Relaxed structures from a DFT study of MoCp(CO)2(NO) adsorbed on Mo(110) precovered with 11.4 O per nm²

They can include metastable forms and reference structures, such as a clean host or a free molecule. Learned potentials proposed many of the starting structures, and made any amorphous part.

A slab (C7H5Mo101NO23), relaxed in rev-vdW-DF2 with the first 50 atoms held:
137
Lattice="13.6343 0 0 -4.5448 12.8545 0 0 0 27.5" pbc="T T F"
Mo 0 0 6
Mo 2.727 0 6
Mo 5.454 0 6
Mo 8.181 0 6
Mo 10.907 0 6
Mo -0.909 2.571 6
Mo 1.818 2.571 6
Mo 4.545 2.571 6
Mo 7.272 2.571 6
Mo 9.998 2.571 6
Mo -1.818 5.142 6
Mo 0.909 5.142 6
Mo 3.636 5.142 6
Mo 6.363 5.142 6
Mo 9.089 5.142 6
Mo -2.727 7.713 6
Mo 0 7.713 6
Mo 2.727 7.713 6
Mo 5.454 7.713 6
Mo 8.181 7.713 6
Mo -3.636 10.284 6
Mo -0.909 10.284 6
Mo 1.818 10.284 6
Mo 4.545 10.284 6
Mo 7.272 10.284 6
Mo 0.909 1.286 8.226
Mo 3.636 1.286 8.226
Mo 6.363 1.286 8.226
Mo 9.089 1.286 8.226
Mo 11.816 1.286 8.226
Mo 0 3.856 8.226
Mo 2.727 3.856 8.226
Mo 5.454 3.856 8.226
Mo 8.181 3.856 8.226
Mo 10.907 3.856 8.226
Mo -0.909 6.427 8.226
Mo 1.818 6.427 8.226
Mo 4.545 6.427 8.226
Mo 7.272 6.427 8.226
Mo 9.999 6.427 8.226
Mo -1.818 8.998 8.226
Mo 0.909 8.998 8.226
Mo 3.636 8.998 8.226
Mo 6.363 8.998 8.226
Mo 9.089 8.998 8.226
Mo -2.727 11.569 8.226
Mo 0 11.569 8.226
Mo 2.727 11.569 8.226
Mo 5.454 11.569 8.226
Mo 8.181 11.569 8.226
Mo 5.43 0.028 10.428
Mo 8.153 0.094 10.45
Mo 12.724 2.54 10.446
Mo 7.236 2.67 10.439
Mo 6.32 5.245 10.427
Mo -0.007 7.641 10.404
Mo 10.882 7.684 10.429
Mo 2.69 7.764 10.438
Mo 5.416 7.814 10.438
Mo -0.892 10.208 10.413
Mo 10.896 0.03 10.464
Mo 1.834 2.54 10.515
Mo 4.49 2.599 10.484
Mo 9.986 2.61 10.458
Mo 0.929 5.09 10.459
Mo 11.803 5.121 10.464
Mo 3.586 5.198 10.474
Mo 9.063 5.176 10.456
Mo 8.164 7.764 10.471
Mo -3.627 10.265 10.489
Mo 1.802 10.307 10.523
Mo 7.259 10.325 10.476
Mo 4.496 10.381 10.486
Mo -1.813 12.799 10.488
Mo 9.092 12.83 10.455
Mo 6.271 1.712 12.641
Mo 5.339 4.293 12.625
Mo -0.974 6.279 12.628
Mo 4.383 6.872 12.65
Mo -1.827 8.828 12.627
Mo -0.042 11.305 12.637
Mo -2.695 11.401 12.645
Mo 0.856 1.127 12.686
Mo 11.732 1.315 12.709
Mo 8.981 1.477 12.717
Mo -0.089 3.713 12.665
Mo 10.791 3.873 12.711
Mo 8.071 4.055 12.708
Mo 9.871 6.456 12.684
Mo 7.131 6.617 12.703
Mo 0.866 8.598 12.668
Mo 6.22 9.195 12.714
Mo 8.136 11.569 12.739
Mo 5.364 11.783 12.722
Mo 2.615 12.027 12.685
Mo 3.735 0.955 12.774
Mo 1.833 6.074 12.786
Mo 8.982 9.021 12.803
Mo 3.528 9.414 12.771
Mo 2.846 3.49 12.972
O 5.424 0.075 13.655
O 4.652 2.661 13.703
O 3.754 5.196 13.71
O 2.599 7.748 13.681
O -2.266 7.188 13.836
O 2.331 1.783 13.912
O -0.428 2.095 13.885
O 10.434 2.271 13.916
O 7.654 2.446 13.909
O 1.35 4.462 13.882
O -1.352 4.722 13.855
O 9.511 4.844 13.912
O 6.736 5.013 13.891
O 8.553 7.357 13.917
O 5.804 7.573 13.903
O 7.628 9.967 13.922
N 1.071 10.16 13.903
O 4.952 10.169 13.938
O -3.967 12.323 13.881
O 6.833 12.555 13.912
O 4.056 12.749 13.93
O 2.396 10.543 14.211
C -2.579 9.731 14.578
O 9.911 9.428 14.889
Mo -0.65 9.895 15.134
H 0.041 6.89 15.614
C -0.956 11.821 15.564
O 3.387 0.001 16.044
C -0.136 7.819 16.15
H 1.913 8.725 16.315
H -2.354 7.776 16.462
C -1.403 8.28 16.615
C 0.852 8.767 16.557
C -1.198 9.504 17.325
C 0.207 9.799 17.288
H 0.694 10.665 17.731
H -1.966 10.088 17.824

A slab (C7H5Mo101NO23), relaxed in rev-vdW-DF2 with the first 50 atoms held:
137
Lattice="13.6343 0 0 -4.5448 12.8545 0 0 0 27.5" pbc="T T F"
Mo 0 0 6
Mo 2.727 0 6
Mo 5.454 0 6
Mo 8.181 0 6
Mo 10.907 0 6
Mo -0.909 2.571 6
Mo 1.818 2.571 6
Mo 4.545 2.571 6
Mo 7.272 2.571 6
Mo 9.998 2.571 6
Mo -1.818 5.142 6
Mo 0.909 5.142 6
Mo 3.636 5.142 6
Mo 6.363 5.142 6
Mo 9.089 5.142 6
Mo -2.727 7.713 6
Mo 0 7.713 6
Mo 2.727 7.713 6
Mo 5.454 7.713 6
Mo 8.181 7.713 6
Mo -3.636 10.284 6
Mo -0.909 10.284 6
Mo 1.818 10.284 6
Mo 4.545 10.284 6
Mo 7.272 10.284 6
Mo 0.909 1.286 8.226
Mo 3.636 1.286 8.226
Mo 6.363 1.286 8.226
Mo 9.089 1.286 8.226
Mo 11.816 1.286 8.226
Mo 0 3.856 8.226
Mo 2.727 3.856 8.226
Mo 5.454 3.856 8.226
Mo 8.181 3.856 8.226
Mo 10.907 3.856 8.226
Mo -0.909 6.427 8.226
Mo 1.818 6.427 8.226
Mo 4.545 6.427 8.226
Mo 7.272 6.427 8.226
Mo 9.999 6.427 8.226
Mo -1.818 8.998 8.226
Mo 0.909 8.998 8.226
Mo 3.636 8.998 8.226
Mo 6.363 8.998 8.226
Mo 9.089 8.998 8.226
Mo -2.727 11.569 8.226
Mo 0 11.569 8.226
Mo 2.727 11.569 8.226
Mo 5.454 11.569 8.226
Mo 8.181 11.569 8.226
Mo 5.452 0.081 10.43
Mo 12.761 2.464 10.438
Mo 7.27 2.598 10.447
Mo -1.783 5.039 10.44
Mo 9.112 5.118 10.442
Mo 6.372 5.174 10.44
Mo -2.693 7.625 10.443
Mo 0.028 7.688 10.444
Mo 5.453 7.732 10.447
Mo 7.289 10.247 10.449
Mo -4.507 12.764 10.435
Mo -1.786 12.808 10.438
Mo 6.372 12.813 10.442
Mo 8.17 0.022 10.463
Mo 1.871 2.516 10.481
Mo 10.008 2.531 10.459
Mo 4.553 2.611 10.478
Mo 0.957 5.101 10.484
Mo 3.614 5.171 10.511
Mo 8.201 7.682 10.455
Mo 2.711 7.752 10.466
Mo -3.589 10.191 10.475
Mo -0.876 10.251 10.534
Mo 4.543 10.29 10.453
Mo 1.794 10.362 10.466
Mo 9.196 1.299 12.639
Mo 0.118 3.424 12.633
Mo -0.797 6.018 12.648
Mo 3.663 9.137 12.648
Mo 1.055 0.851 12.659
Mo 11.942 1.107 12.699
Mo 11.033 3.685 12.715
Mo 8.296 3.868 12.676
Mo 5.559 4.005 12.659
Mo 10.116 6.24 12.703
Mo 7.368 6.41 12.702
Mo 4.609 6.581 12.675
Mo -1.711 8.525 12.682
Mo 9.179 8.803 12.717
Mo 6.46 8.975 12.686
Mo 0.957 9.273 12.75
Mo -2.674 11.177 12.722
Mo 8.264 11.386 12.691
Mo 2.715 11.639 12.654
Mo 5.498 11.595 12.692
Mo 0.005 11.972 12.691
Mo 6.479 1.435 12.813
Mo 3.603 1.649 12.774
Mo 1.735 6.794 12.777
Mo 2.619 4.241 12.979
O 1.715 2.523 13.711
O 0.822 5.067 13.697
O 0.029 7.634 13.717
O -1.738 12.846 13.689
O 4.956 8.221 13.849
O 4.081 10.748 13.836
O 13.243 0.154 13.895
O 10.431 0.355 13.88
O 12.347 2.713 13.904
O 9.561 2.861 13.878
O 6.865 3.116 13.877
O 4.109 3.252 13.874
O 11.444 5.282 13.912
O 8.674 5.459 13.903
O 5.893 5.62 13.876
O 3.136 5.952 13.924
O 10.477 7.816 13.922
O 7.728 8.022 13.914
N -0.357 10.383 13.917
O 9.527 10.429 13.921
O 6.803 10.618 13.873
O -1.675 10.012 14.171
C 1.825 12.494 14.514
O 6.62 0.846 14.819
Mo 1.008 10.88 15.282
C 2.35 9.358 15.408
O 2.997 8.519 15.882
H 4.281 0.594 16.331
H -1.822 11.239 16.285
C -0.812 11.301 16.681
C 0.011 12.461 16.695
C -0.067 10.22 17.235
H -0.414 9.195 17.349
C 1.272 12.103 17.271
H 2.12 12.769 17.405
C 1.222 10.724 17.605
H 2.024 10.149 18.06

A slab (C7H5Mo101NO23), relaxed in rev-vdW-DF2 with the first 50 atoms held:
137
Lattice="13.6343 0 0 -4.5448 12.8545 0 0 0 27.5" pbc="T T F"
Mo 0 0 6
Mo 2.727 0 6
Mo 5.454 0 6
Mo 8.181 0 6
Mo 10.907 0 6
Mo -0.909 2.571 6
Mo 1.818 2.571 6
Mo 4.545 2.571 6
Mo 7.272 2.571 6
Mo 9.998 2.571 6
Mo -1.818 5.142 6
Mo 0.909 5.142 6
Mo 3.636 5.142 6
Mo 6.363 5.142 6
Mo 9.089 5.142 6
Mo -2.727 7.713 6
Mo 0 7.713 6
Mo 2.727 7.713 6
Mo 5.454 7.713 6
Mo 8.181 7.713 6
Mo -3.636 10.284 6
Mo -0.909 10.284 6
Mo 1.818 10.284 6
Mo 4.545 10.284 6
Mo 7.272 10.284 6
Mo 0.909 1.286 8.226
Mo 3.636 1.286 8.226
Mo 6.363 1.286 8.226
Mo 9.089 1.286 8.226
Mo 11.816 1.286 8.226
Mo 0 3.856 8.226
Mo 2.727 3.856 8.226
Mo 5.454 3.856 8.226
Mo 8.181 3.856 8.226
Mo 10.907 3.856 8.226
Mo -0.909 6.427 8.226
Mo 1.818 6.427 8.226
Mo 4.545 6.427 8.226
Mo 7.272 6.427 8.226
Mo 9.999 6.427 8.226
Mo -1.818 8.998 8.226
Mo 0.909 8.998 8.226
Mo 3.636 8.998 8.226
Mo 6.363 8.998 8.226
Mo 9.089 8.998 8.226
Mo -2.727 11.569 8.226
Mo 0 11.569 8.226
Mo 2.727 11.569 8.226
Mo 5.454 11.569 8.226
Mo 8.181 11.569 8.226
Mo 5.452 0.082 10.428
Mo 12.761 2.465 10.438
Mo -1.783 5.039 10.441
Mo 9.111 5.117 10.444
Mo 6.373 5.174 10.441
Mo -2.693 7.625 10.444
Mo 0.028 7.688 10.444
Mo 5.453 7.732 10.447
Mo 7.29 10.247 10.449
Mo -4.507 12.764 10.435
Mo -1.785 12.808 10.438
Mo 6.373 12.813 10.442
Mo 8.172 0.021 10.463
Mo 1.87 2.516 10.48
Mo 10.007 2.531 10.46
Mo 4.551 2.611 10.477
Mo 7.269 2.597 10.453
Mo 0.957 5.102 10.484
Mo 3.614 5.171 10.511
Mo 8.201 7.682 10.455
Mo 2.711 7.752 10.466
Mo -3.589 10.19 10.475
Mo -0.877 10.251 10.532
Mo 4.544 10.29 10.451
Mo 1.793 10.361 10.466
Mo 9.2 1.3 12.642
Mo 0.118 3.426 12.632
Mo -0.797 6.02 12.648
Mo 3.663 9.137 12.648
Mo 2.714 11.634 12.647
Mo 1.057 0.854 12.656
Mo 11.943 1.108 12.7
Mo 11.033 3.686 12.716
Mo 8.297 3.869 12.681
Mo 5.559 4.007 12.659
Mo 10.116 6.241 12.704
Mo 7.368 6.411 12.704
Mo 4.609 6.581 12.675
Mo -1.71 8.529 12.683
Mo 9.179 8.804 12.717
Mo 6.461 8.976 12.686
Mo 0.956 9.277 12.748
Mo -2.672 11.178 12.722
Mo 8.265 11.387 12.691
Mo 5.499 11.595 12.691
Mo 0.006 11.983 12.69
Mo 6.479 1.44 12.807
Mo 3.605 1.652 12.774
Mo 1.734 6.798 12.78
Mo 2.619 4.244 12.98
O 1.715 2.526 13.71
O 0.822 5.069 13.698
O 0.029 7.638 13.717
O -1.742 12.848 13.689
O 4.956 8.222 13.849
O 4.083 10.747 13.831
O 13.246 0.156 13.893
O 10.433 0.354 13.882
O 12.348 2.715 13.904
O 9.562 2.863 13.881
O 6.858 3.112 13.879
O 4.11 3.254 13.877
O 11.444 5.284 13.913
O 8.673 5.46 13.906
O 5.893 5.621 13.876
O 3.136 5.954 13.925
O 10.478 7.818 13.923
O 7.728 8.023 13.914
N -0.353 10.394 13.912
O 9.528 10.431 13.921
O 6.805 10.619 13.872
O -1.67 10.017 14.172
C 1.877 12.486 14.527
O 6.739 0.824 14.811
Mo 1.002 10.902 15.286
C 2.364 9.403 15.443
O 3.028 8.576 15.912
H -1.826 11.508 16.187
H 4.474 0.704 16.346
C -0.831 11.465 16.622
C 0.096 12.541 16.695
C -0.214 10.308 17.182
H -0.66 9.318 17.254
C 1.294 12.056 17.31
H 2.195 12.637 17.494
C 1.099 10.68 17.611
H 1.824 10.024 18.085

A slab (C7H5Mo101NO23), relaxed in rev-vdW-DF2 with the first 50 atoms held:
137
Lattice="13.6343 0 0 -4.5448 12.8545 0 0 0 27.5" pbc="T T F"
Mo 0 0 6
Mo 2.727 0 6
Mo 5.454 0 6
Mo 8.181 0 6
Mo 10.907 0 6
Mo -0.909 2.571 6
Mo 1.818 2.571 6
Mo 4.545 2.571 6
Mo 7.272 2.571 6
Mo 9.998 2.571 6
Mo -1.818 5.142 6
Mo 0.909 5.142 6
Mo 3.636 5.142 6
Mo 6.363 5.142 6
Mo 9.089 5.142 6
Mo -2.727 7.713 6
Mo 0 7.713 6
Mo 2.727 7.713 6
Mo 5.454 7.713 6
Mo 8.181 7.713 6
Mo -3.636 10.284 6
Mo -0.909 10.284 6
Mo 1.818 10.284 6
Mo 4.545 10.284 6
Mo 7.272 10.284 6
Mo 0.909 1.286 8.226
Mo 3.636 1.286 8.226
Mo 6.363 1.286 8.226
Mo 9.089 1.286 8.226
Mo 11.816 1.286 8.226
Mo 0 3.856 8.226
Mo 2.727 3.856 8.226
Mo 5.454 3.856 8.226
Mo 8.181 3.856 8.226
Mo 10.907 3.856 8.226
Mo -0.909 6.427 8.226
Mo 1.818 6.427 8.226
Mo 4.545 6.427 8.226
Mo 7.272 6.427 8.226
Mo 9.999 6.427 8.226
Mo -1.818 8.998 8.226
Mo 0.909 8.998 8.226
Mo 3.636 8.998 8.226
Mo 6.363 8.998 8.226
Mo 9.089 8.998 8.226
Mo -2.727 11.569 8.226
Mo 0 11.569 8.226
Mo 2.727 11.569 8.226
Mo 5.454 11.569 8.226
Mo 8.181 11.569 8.226
Mo -0.803 2.579 10.434
Mo 1.92 2.574 10.434
Mo 7.369 2.564 10.449
Mo 10.096 2.563 10.438
Mo -1.793 5.133 10.442
Mo 3.69 5.136 10.446
Mo 9.128 5.133 10.444
Mo -0.031 7.696 10.437
Mo 5.443 7.704 10.435
Mo 8.171 7.696 10.443
Mo -0.971 10.229 10.438
Mo 3.663 12.831 10.45
Mo 4.646 2.561 10.475
Mo 0.951 5.146 10.463
Mo 6.403 5.135 10.453
Mo 2.706 7.715 10.458
Mo 10.893 7.703 10.479
Mo 1.736 10.281 10.471
Mo 4.5 10.287 10.461
Mo 7.243 10.291 10.493
Mo 9.957 10.286 10.514
Mo -4.492 12.833 10.477
Mo -1.773 12.833 10.45
Mo 0.958 12.848 10.505
Mo 6.409 12.827 10.475
Mo 1.329 1.296 12.624
Mo 9.5 1.326 12.638
Mo 12.244 1.344 12.635
Mo 3.57 8.897 12.629
Mo 6.253 8.878 12.65
Mo -0.434 11.52 12.624
Mo 6.814 1.295 12.686
Mo 4.035 1.386 12.736
Mo 0.209 3.811 12.714
Mo 2.931 3.823 12.702
Mo 5.688 3.834 12.707
Mo 8.394 3.81 12.702
Mo 11.116 3.821 12.706
Mo -0.86 6.324 12.685
Mo 1.871 6.325 12.658
Mo 7.334 6.339 12.691
Mo 10.059 6.323 12.688
Mo 4.602 6.351 12.691
Mo 0.76 8.819 12.732
Mo 8.987 8.867 12.664
Mo 2.439 11.311 12.809
Mo 5.047 11.543 12.799
Mo -1.914 8.966 12.891
Mo -3.201 11.496 12.92
Mo 7.732 11.585 12.931
O 2.715 0.033 13.648
O 10.918 0.134 13.7
O 3.698 12.806 13.694
O -0.039 0.15 13.757
O 1.553 2.89 13.9
O 7.044 2.928 13.906
O 9.744 2.88 13.901
O 12.471 2.9 13.905
O 4.263 2.997 13.926
O 8.664 5.435 13.894
O 11.388 5.436 13.906
O 0.5 5.451 13.885
O 3.18 5.478 13.88
O 5.934 5.468 13.905
O 10.28 7.929 13.886
O 4.853 8.031 13.863
O 7.572 7.991 13.861
O 6.306 10.494 13.883
O 9.011 10.464 13.899
O -0.594 7.861 13.956
C 0.983 12.407 14.041
O 2.268 8.268 14.239
C 2.113 9.614 14.221
N -1 10.34 14.178
O 5.466 0.853 14.263
O -2.318 10.372 14.569
Mo 0.733 10.764 15.078
H 6.641 0.005 16.808
C 1.496 11.963 16.944
H -0.597 12.772 16.921
C 0.072 11.919 17.017
H 3.031 10.326 17.051
C 1.986 10.628 17.071
C 0.866 9.755 17.2
H -1.338 10.183 17.194
C -0.316 10.555 17.158
H 0.904 8.671 17.279

A slab (C7H5Mo101NO23), relaxed in rev-vdW-DF2 with the first 50 atoms held:
137
Lattice="13.6343 0 0 -4.5448 12.8545 0 0 0 27.5" pbc="T T F"
Mo 0 0 6
Mo 2.727 0 6
Mo 5.454 0 6
Mo 8.181 0 6
Mo 10.907 0 6
Mo -0.909 2.571 6
Mo 1.818 2.571 6
Mo 4.545 2.571 6
Mo 7.272 2.571 6
Mo 9.998 2.571 6
Mo -1.818 5.142 6
Mo 0.909 5.142 6
Mo 3.636 5.142 6
Mo 6.363 5.142 6
Mo 9.089 5.142 6
Mo -2.727 7.713 6
Mo 0 7.713 6
Mo 2.727 7.713 6
Mo 5.454 7.713 6
Mo 8.181 7.713 6
Mo -3.636 10.284 6
Mo -0.909 10.284 6
Mo 1.818 10.284 6
Mo 4.545 10.284 6
Mo 7.272 10.284 6
Mo 0.909 1.286 8.226
Mo 3.636 1.286 8.226
Mo 6.363 1.286 8.226
Mo 9.089 1.286 8.226
Mo 11.816 1.286 8.226
Mo 0 3.856 8.226
Mo 2.727 3.856 8.226
Mo 5.454 3.856 8.226
Mo 8.181 3.856 8.226
Mo 10.907 3.856 8.226
Mo -0.909 6.427 8.226
Mo 1.818 6.427 8.226
Mo 4.545 6.427 8.226
Mo 7.272 6.427 8.226
Mo 9.999 6.427 8.226
Mo -1.818 8.998 8.226
Mo 0.909 8.998 8.226
Mo 3.636 8.998 8.226
Mo 6.363 8.998 8.226
Mo 9.089 8.998 8.226
Mo -2.727 11.569 8.226
Mo 0 11.569 8.226
Mo 2.727 11.569 8.226
Mo 5.454 11.569 8.226
Mo 8.181 11.569 8.226
Mo 2.726 0.044 10.426
Mo 1.818 2.616 10.437
Mo -1.806 5.138 10.435
Mo -0.006 7.761 10.426
Mo -3.59 10.26 10.449
Mo -0.916 10.329 10.431
Mo 5.45 0 10.48
Mo 7.286 2.524 10.458
Mo 10.04 2.489 10.475
Mo -0.881 2.562 10.518
Mo 4.547 2.584 10.469
Mo 6.376 5.103 10.467
Mo 9.125 5.056 10.457
Mo 0.898 5.178 10.46
Mo 3.64 5.158 10.463
Mo 8.221 7.623 10.465
Mo -2.686 7.693 10.452
Mo 2.721 7.709 10.479
Mo 5.478 7.674 10.471
Mo 4.563 10.235 10.461
Mo 7.32 10.202 10.461
Mo 1.813 10.282 10.477
Mo -4.486 12.832 10.452
Mo 3.652 12.806 10.458
Mo 6.419 12.773 10.465
Mo 3.693 1.417 12.648
Mo -0.026 4.124 12.619
Mo -0.908 6.679 12.649
Mo 12.006 0.902 12.685
Mo 9.199 1.065 12.696
Mo 6.465 1.257 12.717
Mo 1.062 1.509 12.687
Mo 8.267 3.651 12.713
Mo 5.529 3.832 12.725
Mo 2.753 4.019 12.701
Mo 10.118 5.979 12.688
Mo 7.391 6.229 12.73
Mo 4.632 6.399 12.724
Mo 1.819 6.609 12.671
Mo 9.231 8.566 12.675
Mo 6.497 8.809 12.729
Mo 3.747 8.983 12.716
Mo -1.807 9.246 12.657
Mo 0.896 9.168 12.669
Mo 8.351 11.153 12.669
Mo 5.6 11.377 12.714
Mo 2.839 11.544 12.71
Mo 0.005 11.719 12.667
Mo -2.708 11.823 12.668
Mo 10.935 3.443 12.783
O -1.65 5.01 13.642
O -2.599 7.603 13.64
O -3.535 10.207 13.652
O -4.469 12.832 13.665
O 1.212 3.139 13.84
O 10.554 0.125 13.889
O 7.748 0.306 13.933
O 4.955 0.45 13.871
O 6.823 2.878 13.932
O 4.033 2.999 13.878
O 8.704 5.263 13.934
O 5.922 5.449 13.927
O 3.098 5.653 13.889
O 7.833 7.846 13.922
O 5.032 8.03 13.92
O 2.205 8.207 13.857
O 6.936 10.434 13.919
O 4.138 10.611 13.924
O 1.314 10.758 13.86
O 9.525 2.676 13.951
O 12.082 2.334 14.485
N 11.616 1.951 15.577
H 8.206 1.836 15.966
H 4.293 12.065 16.021
C 8.632 1.302 16.814
O 8.39 11.594 16.773
C 4.424 12.771 16.839
C 7.688 12.495 16.898
Mo 10.96 1.185 17.049
C 8.959 1.865 18.088
C 4.953 12.479 18.136
C 12.172 2.11 18.343
H 8.798 2.896 18.392
H 5.301 11.505 18.471
C 9.482 0.815 18.906
O -0.802 2.671 19.104
H 9.822 0.915 19.934

A slab (Mo100O20), relaxed in rev-vdW-DF2 with the first 50 atoms held:
120
Lattice="13.6343 0 0 -4.5448 12.8545 0 0 0 27.5" pbc="T T F"
Mo 0 0 6
Mo 2.727 0 6
Mo 5.454 0 6
Mo 8.181 0 6
Mo 10.907 0 6
Mo -0.909 2.571 6
Mo 1.818 2.571 6
Mo 4.545 2.571 6
Mo 7.272 2.571 6
Mo 9.998 2.571 6
Mo -1.818 5.142 6
Mo 0.909 5.142 6
Mo 3.636 5.142 6
Mo 6.363 5.142 6
Mo 9.089 5.142 6
Mo -2.727 7.713 6
Mo 0 7.713 6
Mo 2.727 7.713 6
Mo 5.454 7.713 6
Mo 8.181 7.713 6
Mo -3.636 10.284 6
Mo -0.909 10.284 6
Mo 1.818 10.284 6
Mo 4.545 10.284 6
Mo 7.272 10.284 6
Mo 0.909 1.286 8.226
Mo 3.636 1.286 8.226
Mo 6.363 1.286 8.226
Mo 9.089 1.286 8.226
Mo 11.816 1.286 8.226
Mo 0 3.856 8.226
Mo 2.727 3.856 8.226
Mo 5.454 3.856 8.226
Mo 8.181 3.856 8.226
Mo 10.907 3.856 8.226
Mo -0.909 6.427 8.226
Mo 1.818 6.427 8.226
Mo 4.545 6.427 8.226
Mo 7.272 6.427 8.226
Mo 9.999 6.427 8.226
Mo -1.818 8.998 8.226
Mo 0.909 8.998 8.226
Mo 3.636 8.998 8.226
Mo 6.363 8.998 8.226
Mo 9.089 8.998 8.226
Mo -2.727 11.569 8.226
Mo 0 11.569 8.226
Mo 2.727 11.569 8.226
Mo 5.454 11.569 8.226
Mo 8.181 11.569 8.226
Mo 5.407 0.027 10.444
Mo 6.332 5.238 10.44
Mo 2.718 7.752 10.411
Mo 5.428 7.805 10.447
Mo -0.907 10.235 10.394
Mo 9.999 10.278 10.449
Mo 9.071 12.845 10.442
Mo 10.883 0.028 10.462
Mo 8.125 0.066 10.467
Mo 1.833 2.542 10.526
Mo 12.715 2.548 10.451
Mo 4.487 2.605 10.483
Mo 7.233 2.648 10.453
Mo 9.978 2.596 10.47
Mo 0.925 5.105 10.472
Mo 11.813 5.135 10.478
Mo 3.589 5.186 10.478
Mo 9.079 5.174 10.467
Mo -2.715 7.708 10.461
Mo 0.022 7.668 10.456
Mo 8.177 7.756 10.464
Mo 1.782 10.296 10.465
Mo 7.252 10.328 10.457
Mo 4.513 10.366 10.467
Mo -1.819 12.81 10.492
Mo 6.251 1.688 12.637
Mo 5.351 4.277 12.639
Mo 0.93 8.809 12.567
Mo -1.859 8.872 12.644
Mo 8.983 8.987 12.649
Mo -0.08 11.293 12.636
Mo -2.721 11.402 12.573
Mo 2.559 11.863 12.629
Mo 0.846 1.142 12.686
Mo 11.724 1.297 12.717
Mo 8.975 1.436 12.736
Mo -0.097 3.723 12.669
Mo 10.798 3.867 12.724
Mo 8.071 4.023 12.724
Mo -0.963 6.32 12.664
Mo 9.891 6.434 12.71
Mo 7.143 6.6 12.714
Mo 4.403 6.853 12.652
Mo 6.257 9.175 12.713
Mo 3.554 9.379 12.699
Mo 8.142 11.565 12.717
Mo 5.356 11.754 12.711
Mo 3.724 0.925 12.804
Mo 1.816 6.091 12.806
Mo 2.852 3.491 12.971
O 2.526 7.817 13.618
O 4.647 2.639 13.708
O 3.76 5.202 13.717
O 0.876 12.808 13.653
O -2.266 7.337 13.85
O 2.324 1.781 13.921
O -0.44 2.098 13.887
O 10.42 2.252 13.92
O 7.652 2.403 13.913
O 1.356 4.473 13.867
O -1.351 4.749 13.861
O 9.509 4.832 13.926
O 6.754 4.995 13.91
O 8.616 7.415 13.891
O 5.829 7.561 13.902
O 7.749 9.933 13.891
O 4.91 10.123 13.914
O -3.947 12.3 13.852
O 6.821 12.521 13.91
O 3.947 12.648 13.871
